Relaxed crystal structures

MgGeN2 (Pmc21), relaxed in HSE06:
{"group": "Pmc2_1", "cell": {"a": 3.131, "b": 5.763, "c": 5.166}, "sites": [["Ge", "2a", 0, 0.3451, 0], ["Mg", "2b", 0.5, 0.8326, -0.0075], ["N", "2a", 0, 0.3607, 0.3586], ["N", "2b", 0.5, 0.816, 0.3991]]}

BeGeN2 (Pm), relaxed in HSE06:
{"group": "Pm", "cell": {"a": 5.087, "b": 2.976, "c": 7.436, "beta": 103.51}, "sites": [["Ge", "1a", 0, 0, 0], ["Ge", "1a", 0.7681, 0, 0.3348], ["Ge", "1a", 0.5341, 0, 0.6687], ["Be", "1b", 0.4892, 0.5, 0.0025], ["Be", "1b", 0.268, 0.5, 0.3335], ["Be", "1b", 0.0452, 0.5, 0.667], ["N", "1a", 0.088, 0, 0.2566], ["N", "1a", 0.8586, 0, 0.5921], ["N", "1a", 0.6235, 0, 0.9258], ["N", "1b", 0.562, 0.5, 0.247], ["N", "1b", 0.3322, 0.5, 0.5768], ["N", "1b", 0.1411, 0.5, 0.9105]]}

BeGeN2 (Cmmm), relaxed in HSE06:
{"group": "Cmmm", "cell": {"a": 7.39, "b": 6.908, "c": 2.97}, "sites": [["Ge", "4g", 0.1796, 0, 0], ["Be", "4j", 0, 0.3303, 0.5], ["N", "4i", 0, 0.1955, 0], ["N", "4h", 0.3222, 0, 0.5]]}
